Relaxed structures: F-43m ScAuSn(100) on Fm-3m MgO(100)

2 cells of ScAuSn(100) on 5 of MgO(100), with [001] along [01-3]; the film is strained by +2.6% and +2.6% in the plane and −2.4% along its normal. The learned potential PET-MAD placed the film on the substrate, for up to three pairs of terminations. DFT then relaxed up to 6 Å on each side of the interface, with the rest of the substrate held and the rest of the film rigid, and the same atoms of each slab alone.

The interface (14 Au, 45 Mg, 45 O, 14 Sc and 14 Sn atoms), relaxed in r2SCAN+rVV10:
132
Lattice="2.9591 5.9181 0 -5.9181 2.9591 0 0 0 53.76" pbc="T T F"
O -1.482 1.479 6.875
Mg -2.962 2.959 6.891
Mg -0.003 2.959 6.891
O -4.441 4.438 6.875
O -1.482 4.438 6.875
O 1.477 4.438 6.875
Mg -2.962 5.918 6.891
Mg -0.003 5.918 6.891
Mg 2.956 5.918 6.891
O -1.482 7.397 6.875
Mg -1.482 1.479 8.979
O -2.962 2.958 8.998
O -0.003 2.959 8.998
Mg -4.441 4.439 8.979
Mg -1.482 4.439 8.979
Mg 1.477 4.439 8.979
O -2.962 5.918 8.998
O -0.003 5.918 8.998
O 2.956 5.918 8.998
Mg -1.482 7.397 8.979
O -1.481 1.479 11.091
Mg -2.961 2.959 11.074
Mg -0.002 2.959 11.074
O -4.44 4.438 11.091
O -1.481 4.438 11.091
O 1.478 4.438 11.091
Mg -2.961 5.918 11.074
Mg -0.002 5.918 11.074
Mg 2.957 5.918 11.074
O -1.481 7.397 11.091
O 0 0 13.174
Mg -1.48 1.48 13.174
O -2.959 2.959 13.174
O 0 2.959 13.174
Mg -4.439 4.439 13.174
Mg -1.48 4.439 13.174
Mg 1.48 4.439 13.174
O -2.959 5.918 13.174
O 0 5.918 13.174
Mg -1.48 7.398 13.174
Mg 0 0 15.266
O -1.48 1.48 15.266
Mg -2.959 2.959 15.266
Mg 0 2.959 15.266
O -4.439 4.439 15.266
O -1.48 4.439 15.266
O 1.48 4.439 15.266
Mg -2.959 5.918 15.266
Mg 0 5.918 15.266
O -1.48 7.398 15.266
O 0 0 17.359
Mg -1.48 1.48 17.359
O -2.959 2.959 17.359
O 0 2.959 17.359
Mg -4.439 4.439 17.359
Mg -1.48 4.439 17.359
Mg 1.48 4.439 17.359
O -2.959 5.918 17.359
O 0 5.918 17.359
Mg -1.48 7.398 17.359
Mg -0.001 0.003 19.456
O -1.482 1.483 19.457
Mg -2.958 2.964 19.459
Mg 0 2.959 19.459
O -4.439 4.439 19.459
O -1.479 4.438 19.458
O 1.482 4.436 19.457
Mg -2.96 5.913 19.459
Mg 0.001 5.916 19.455
O -1.48 7.398 19.457
O -5.913 2.961 21.541
O -0.005 5.916 21.541
Mg -1.479 7.398 21.539
Mg -1.479 1.491 21.555
O -2.956 2.974 21.573
O 0 2.959 21.569
Mg -4.438 4.437 21.57
Mg -1.48 4.44 21.57
Mg 1.479 4.428 21.554
O -2.962 5.904 21.573
O -1.472 1.474 23.632
O 1.472 4.444 23.63
Mg 0.028 5.924 23.612
Mg 2.932 5.913 23.612
O -1.479 7.397 23.599
Mg -2.936 2.958 23.71
Mg 0 2.959 23.705
Mg -2.982 5.919 23.708
O -4.455 4.414 23.754
O -1.463 4.464 23.757
Au -1.49 7.401 26.053
Sn -2.086 2.251 27.041
Sn -3.855 6.631 27.039
Sc -5.214 3.947 27.139
Sc -0.727 4.931 27.136
Au -2.971 4.441 28.719
Au 1.467 5.919 28.681
Sc -2.223 2.22 30.238
Sn -5.196 3.692 30.247
Sn -0.747 5.19 30.247
Sc -3.719 6.662 30.238
Au -0.012 2.962 31.81
Au -1.492 7.401 31.81
Sn -2.232 2.221 33.382
Sc -5.191 3.701 33.381
Sc -0.752 5.18 33.381
Sn -3.712 6.66 33.382
Au -2.971 4.442 34.957
Au 1.468 5.921 34.957
Sc -2.232 2.221 36.528
Sn -5.191 3.7 36.529
Sn -0.753 5.18 36.529
Sc -3.711 6.66 36.528
Au -0.012 2.962 38.104
Au -1.492 7.401 38.104
Sn -2.232 2.221 39.677
Sc -5.191 3.701 39.675
Sc -0.752 5.18 39.675
Sn -3.712 6.66 39.677
Au -2.971 4.442 41.251
Au 1.468 5.921 41.251
Sc -2.228 2.215 42.822
Sn -5.192 3.703 42.796
Sn -0.751 5.183 42.795
Sc -3.712 6.668 42.824
Au -0.013 2.964 44.371
Au -1.492 7.404 44.37
Sc -5.403 3.634 45.858
Sc -0.539 5.254 45.856
Sn -2.176 2.049 46.093
Sn -3.768 6.835 46.093
Au -2.968 4.442 46.935

The strained slab of F-43m ScAuSn(100) alone (14 Au, 14 Sc and 14 Sn atoms), relaxed in r2SCAN+rVV10:
42
Lattice="2.9591 5.9181 0 -5.9181 2.9591 0 0 0 34.56" pbc="T T F"
Au -1.495 7.401 6.886
Sn -2.071 2.278 7.74
Sn -3.878 6.607 7.741
Sc -5.273 3.946 7.92
Sc -0.673 4.939 7.92
Au -2.973 4.442 9.448
Au 1.465 5.922 9.447
Sc -2.227 2.225 10.973
Sn -5.192 3.701 11.003
Sn -0.755 5.186 11.003
Sc -3.719 6.66 10.973
Au -0.014 2.964 12.557
Au -1.493 7.403 12.557
Sn -2.234 2.223 14.129
Sc -5.193 3.703 14.128
Sc -0.754 5.182 14.128
Sn -3.714 6.662 14.129
Au -2.973 4.444 15.704
Au 1.466 5.923 15.704
Sc -2.234 2.223 17.276
Sn -5.193 3.703 17.277
Sn -0.754 5.182 17.277
Sc -3.713 6.662 17.276
Au -0.014 2.964 18.851
Au -1.493 7.403 18.851
Sn -2.234 2.223 20.424
Sc -5.193 3.703 20.423
Sc -0.754 5.182 20.423
Sn -3.714 6.662 20.424
Au -2.973 4.444 21.999
Au 1.466 5.923 21.999
Sn -5.193 3.705 23.543
Sn -0.753 5.185 23.542
Sc -2.229 2.217 23.57
Sc -3.714 6.671 23.571
Au -0.015 2.966 25.118
Au -1.493 7.406 25.118
Sc -5.405 3.636 26.606
Sc -0.54 5.256 26.603
Sn -2.178 2.051 26.84
Sn -3.77 6.837 26.841
Au -2.97 4.444 27.682
